Relaxed structures: Fm-3m Pb(100) on F-43m CuCl(100)

5 cells of Pb(100) on 4 of CuCl(100), with [031] along [01-1]; the film is strained by −4.0% and −4.0% in the plane and +6.9% along its normal. The learned potential PET-MAD placed the film on the substrate, for up to three pairs of terminations. DFT then relaxed up to 6 Å on each side of the interface, with the rest of the substrate held and the rest of the film rigid, and the same atoms of each slab alone.

The interface (Cl36Cu36Pb25), relaxed in r2SCAN+rVV10:
97
Lattice="0 7.5365 0 -7.5365 0 0 0 0 50.4" pbc="T T F"
Cl -3.346 1.889 7.662
Cl -7.114 5.657 7.662
Cu -5.462 1.902 7.874
Cl -0.04 1.899 7.908
Cl -3.808 5.667 7.908
Cu -1.694 5.67 7.874
Cu -3.976 0.204 9.084
Cu -3.942 3.607 9.07
Cu -0.208 3.972 9.084
Cu -0.174 7.375 9.07
Cl -1.944 0.017 10.516
Cl -5.712 3.785 10.516
Cl -1.949 3.753 10.534
Cl -5.717 7.522 10.534
Cu -5.639 1.898 11.811
Cu -1.87 5.666 11.811
Cu -1.869 1.872 11.852
Cu -5.637 5.64 11.852
Cl -3.768 1.884 13.169
Cl 0 1.884 13.169
Cl -3.768 5.652 13.169
Cl 0 5.652 13.169
Cu -3.768 0 14.502
Cu 0 0 14.502
Cu -3.768 3.768 14.502
Cu 0 3.768 14.502
Cl -5.652 0 15.834
Cl -1.884 0 15.834
Cl -5.652 3.768 15.834
Cl -1.884 3.768 15.834
Cu -5.652 1.884 17.166
Cu -1.884 1.884 17.166
Cu -5.652 5.652 17.166
Cu -1.884 5.652 17.166
Cl -3.768 1.884 18.499
Cl 0 1.884 18.499
Cl -3.768 5.652 18.499
Cl 0 5.652 18.499
Cu -3.768 0 19.831
Cu 0 0 19.831
Cu -3.768 3.768 19.831
Cu 0 3.768 19.831
Cl -5.652 0 21.163
Cl -1.884 0 21.163
Cl -5.652 3.768 21.163
Cl -1.884 3.768 21.163
Cu -5.652 1.884 22.495
Cu -1.884 1.884 22.495
Cu -5.652 5.652 22.495
Cu -1.884 5.652 22.495
Cl -3.768 1.884 23.828
Cl 0 1.884 23.828
Cl -3.768 5.652 23.828
Cl 0 5.652 23.828
Cu -3.703 0.003 25.169
Cu -0.065 0 25.155
Cu -3.483 3.76 25.158
Cu -0.276 3.763 25.159
Cl -5.648 3.805 26.233
Cl -5.656 7.436 26.414
Cl -1.878 0.087 26.548
Cl -1.882 3.806 26.723
Cu -5.544 1.919 27.439
Cu -5.682 5.52 27.739
Cu -1.898 5.948 28.121
Cu -1.851 1.841 28.358
Cl -7.29 1.809 29.01
Cl -3.928 2.002 29.06
Cl -7.488 5.45 29.126
Cl -3.88 5.635 29.152
Cu -2.947 0.063 29.968
Cu -0.349 3.493 30.538
Pb -1.263 1.042 31.886
Pb -2.616 4.127 31.994
Pb -5.679 2.689 32.194
Pb -7.172 5.667 32.285
Pb -4.262 7.238 32.312
Pb -3.293 1.956 34.571
Pb -1.984 6.394 34.626
Pb -0.42 3.425 34.726
Pb -4.939 4.82 34.731
Pb -6.467 0.478 34.759
Pb -1.175 1.119 37.224
Pb -5.697 2.626 37.224
Pb -2.682 4.134 37.224
Pb -7.204 5.641 37.224
Pb -4.189 7.148 37.224
Pb -6.452 0.363 39.991
Pb -3.437 1.87 39.991
Pb -0.423 3.377 39.991
Pb -4.945 4.885 39.991
Pb -1.93 6.392 39.991
Pb -1.175 1.117 42.534
Pb -5.697 2.624 42.534
Pb -2.683 4.131 42.534
Pb -7.205 5.639 42.534
Pb -4.19 7.146 42.534

The strained slab of Fm-3m Pb(100) alone (Pb25), relaxed in r2SCAN+rVV10:
25
Lattice="0 7.5365 0 -7.5365 0 0 0 0 24" pbc="T T F"
Pb -1.177 1.156 6.921
Pb -5.699 2.663 6.921
Pb -2.684 4.17 6.921
Pb -7.206 5.678 6.921
Pb -4.192 7.185 6.921
Pb -6.453 0.402 9.361
Pb -3.438 1.909 9.361
Pb -0.423 3.417 9.361
Pb -4.945 4.924 9.361
Pb -1.931 6.431 9.361
Pb -1.176 1.157 11.993
Pb -5.698 2.664 11.993
Pb -2.684 4.171 11.993
Pb -7.206 5.679 11.993
Pb -4.191 7.186 11.993
Pb -6.454 0.4 14.76
Pb -3.439 1.908 14.76
Pb -0.424 3.415 14.76
Pb -4.946 4.922 14.76
Pb -1.932 6.43 14.76
Pb -1.177 1.154 17.303
Pb -5.699 2.662 17.303
Pb -2.684 4.169 17.303
Pb -7.206 5.676 17.303
Pb -4.191 7.184 17.303

The interface (Cl36Cu36Pb25), relaxed in r2SCAN+rVV10:
97
Lattice="0 7.5365 0 -7.5365 0 0 0 0 50.4" pbc="T T F"
Cl -0.596 1.895 6.845
Cl -4.364 5.663 6.845
Cu -0.148 0.659 8.589
Cu -0.17 3.131 8.601
Cu -3.917 4.428 8.589
Cu -3.939 6.899 8.601
Cl -5.814 0.176 9.71
Cl -5.812 3.617 9.695
Cl -2.046 3.944 9.71
Cl -2.043 7.385 9.695
Cu -1.687 1.894 10.533
Cu -5.455 5.662 10.533
Cu -5.618 1.921 11.363
Cu -1.85 5.689 11.363
Cl -3.609 1.884 12.282
Cl -0.129 1.885 12.296
Cl -7.377 5.652 12.282
Cl -3.897 5.653 12.296
Cu -3.768 0 13.598
Cu 0 0 13.598
Cu -3.768 3.768 13.598
Cu 0 3.768 13.598
Cl -5.652 0 14.93
Cl -1.884 0 14.93
Cl -5.652 3.768 14.93
Cl -1.884 3.768 14.93
Cu -5.652 1.884 16.263
Cu -1.884 1.884 16.263
Cu -5.652 5.652 16.263
Cu -1.884 5.652 16.263
Cl -3.768 1.884 17.595
Cl 0 1.884 17.595
Cl -3.768 5.652 17.595
Cl 0 5.652 17.595
Cu -3.768 0 18.927
Cu 0 0 18.927
Cu -3.768 3.768 18.927
Cu 0 3.768 18.927
Cl -5.652 0 20.259
Cl -1.884 0 20.259
Cl -5.652 3.768 20.259
Cl -1.884 3.768 20.259
Cu -5.652 1.884 21.592
Cu -1.884 1.884 21.592
Cu -5.652 5.652 21.592
Cu -1.884 5.652 21.592
Cl -3.768 1.884 22.924
Cl 0 1.884 22.924
Cl -3.768 5.652 22.924
Cl 0 5.652 22.924
Cu -3.768 0 24.256
Cu 0 0 24.256
Cu -3.768 3.768 24.256
Cu 0 3.768 24.256
Cl -5.651 0.007 25.534
Cl -1.884 3.762 25.536
Cl -5.651 3.768 25.618
Cl -1.881 7.535 25.636
Cu -5.621 1.859 26.905
Cu -5.634 5.688 26.893
Cu -1.863 2.034 27.063
Cu -1.865 5.492 27.059
Cl -7.47 1.697 28.267
Cl -3.791 1.704 28.276
Cl -7.476 5.819 28.259
Cl -3.797 5.833 28.26
Cu -3.127 3.77 28.735
Cu -0.613 3.759 28.738
Cu -0.597 0.021 30.039
Cu -3.092 7.525 30.034
Cl -5.633 7.503 30.584
Cl -1.872 3.787 30.656
Pb -1.845 7.428 32.39
Pb -6.575 1.524 33.005
Pb -4.64 5.816 33
Pb -3.519 2.669 33.118
Pb -0.138 4.642 33.156
Pb -4.144 0.575 35.586
Pb -1.147 2.192 35.591
Pb -2.553 5.126 35.599
Pb -7.096 6.751 35.594
Pb -5.605 3.659 35.765
Pb -6.361 1.403 38.095
Pb -3.347 2.91 38.095
Pb -0.332 4.417 38.095
Pb -4.854 5.925 38.095
Pb -1.84 7.432 38.095
Pb -4.102 0.647 40.861
Pb -1.087 2.154 40.861
Pb -5.609 3.661 40.861
Pb -2.595 5.168 40.861
Pb -7.117 6.676 40.861
Pb -6.362 1.4 43.404
Pb -3.347 2.908 43.404
Pb -0.333 4.415 43.404
Pb -4.855 5.922 43.404
Pb -1.84 7.43 43.404
